Relaxed structures: V3Al2C

In V3Al2C, one Al atom in 8 was replaced by Cd or Pb. All runs used one cell of 24 atoms, in which the atoms and the lattice relaxed.

V3Al2C (P4132), relaxed in PBEsol (our DFT code):
{"group": "P4_132", "cell": {"a": 6.608}, "sites": [["Al", "8c", 0.0673, 0.0673, 0.0673], ["C", "4a", 0.125, 0.625, 0.875], ["V", "12d", 0.0432, 0.875, 0.7068]]}

V3Al2C (P4132), relaxed in MS-PBEl (VASP):
{"group": "P4_132", "cell": {"a": 6.665}, "sites": [["Al", "8c", 0.0675, 0.0675, 0.0675], ["C", "4a", 0.125, 0.625, 0.875], ["V", "12d", 0.0431, 0.875, 0.7069]]}

Cd substituting for Al in V3Al2C (P4132), 1 in 8, relaxed in r2SCAN (our DFT code):
{"group": "R3", "cell": {"a": 9.425, "c": 11.572}, "sites": [["Al", "3a", 0, 0, 0.6804], ["Al", "9b", 0.044, 0.5906, 0.7732], ["Al", "9b", 0.12, 0.7409, 0.3099], ["C", "3a", 0, 0, 0.3743], ["C", "9b", 0.0004, 0.2495, 0.8775], ["Cd", "3a", 0, 0, 0.0669], ["V", "9b", 0.0066, 0.4201, 0.376], ["V", "9b", 0.0553, 0.1946, 0.4858], ["V", "9b", 0.1654, 0.6689, 0.5377], ["V", "9b", 0.1927, 0.4694, 0.9327]]}

Cd substituting for Al in V3Al2C (P4132), 1 in 8, relaxed in PBEsol (our DFT code):
{"group": "R3", "cell": {"a": 9.377, "c": 11.515}, "sites": [["Al", "3a", 0, 0, 0.6814], ["Al", "9b", 0.0435, 0.5893, 0.7727], ["Al", "9b", 0.1205, 0.7421, 0.3101], ["C", "3a", 0, 0, 0.3746], ["C", "9b", 0.0004, 0.2497, 0.8775], ["Cd", "3a", 0, 0, 0.0664], ["V", "9b", 0.0061, 0.4199, 0.376], ["V", "9b", 0.0553, 0.1946, 0.486], ["V", "9b", 0.1653, 0.6688, 0.5379], ["V", "9b", 0.1931, 0.4698, 0.9324]]}

Cd substituting for Al in V3Al2C (P4132), 1 in 8, relaxed in MS-PBEl (VASP):
{"group": "R3", "cell": {"a": 9.455, "c": 11.604}, "sites": [["Al", "3a", 0, 0, 0.6815], ["Al", "9b", 0.0434, 0.5895, 0.7721], ["Al", "9b", 0.1211, 0.7427, 0.3097], ["C", "3a", 0, 0, 0.3747], ["C", "9b", 0.0011, 0.2501, 0.8773], ["Cd", "3a", 0, 0, 0.067], ["V", "9b", 0.0049, 0.4204, 0.3761], ["V", "9b", 0.0551, 0.1946, 0.4865], ["V", "9b", 0.1657, 0.6697, 0.5386], ["V", "9b", 0.1937, 0.4702, 0.9319]]}

Pb substituting for Al in V3Al2C (P4132), 1 in 8, relaxed in r2SCAN (our DFT code):
{"group": "R3", "cell": {"a": 9.465, "c": 11.603}, "sites": [["Al", "3a", 0, 0, 0.6809], ["Al", "9b", 0.0326, 0.5869, 0.7738], ["Al", "9b", 0.1225, 0.7418, 0.3102], ["C", "3a", 0, 0, 0.375], ["C", "9b", 0.0005, 0.2497, 0.8769], ["Pb", "3a", 0, 0, 0.0669], ["V", "9b", 0.0068, 0.421, 0.3761], ["V", "9b", 0.0551, 0.1944, 0.4862], ["V", "9b", 0.1637, 0.6697, 0.5368], ["V", "9b", 0.1927, 0.4689, 0.9324]]}

Pb substituting for Al in V3Al2C (P4132), 1 in 8, relaxed in PBEsol (our DFT code):
{"group": "R3", "cell": {"a": 9.417, "c": 11.545}, "sites": [["Al", "3a", 0, 0, 0.682], ["Al", "9b", 0.0318, 0.5855, 0.7734], ["Al", "9b", 0.1231, 0.7431, 0.3105], ["C", "3a", 0, 0, 0.3751], ["C", "9b", 0.0004, 0.2496, 0.8766], ["Pb", "3a", 0, 0, 0.0663], ["V", "9b", 0.0062, 0.4207, 0.3759], ["V", "9b", 0.0552, 0.1944, 0.4866], ["V", "9b", 0.1633, 0.6692, 0.5371], ["V", "9b", 0.1929, 0.4693, 0.9321]]}

Pb substituting for Al in V3Al2C (P4132), 1 in 8, relaxed in MS-PBEl (VASP):
{"group": "R3", "cell": {"a": 9.493, "c": 11.629}, "sites": [["Al", "3a", 0, 0, 0.6819], ["Al", "9b", 0.0316, 0.5856, 0.7727], ["Al", "9b", 0.1235, 0.7436, 0.31], ["C", "3a", 0, 0, 0.3754], ["C", "9b", 0.0005, 0.2493, 0.8764], ["Pb", "3a", 0, 0, 0.0668], ["V", "9b", 0.005, 0.4205, 0.3762], ["V", "9b", 0.0545, 0.1949, 0.4878], ["V", "9b", 0.1633, 0.6687, 0.5377], ["V", "9b", 0.1926, 0.4696, 0.931]]}
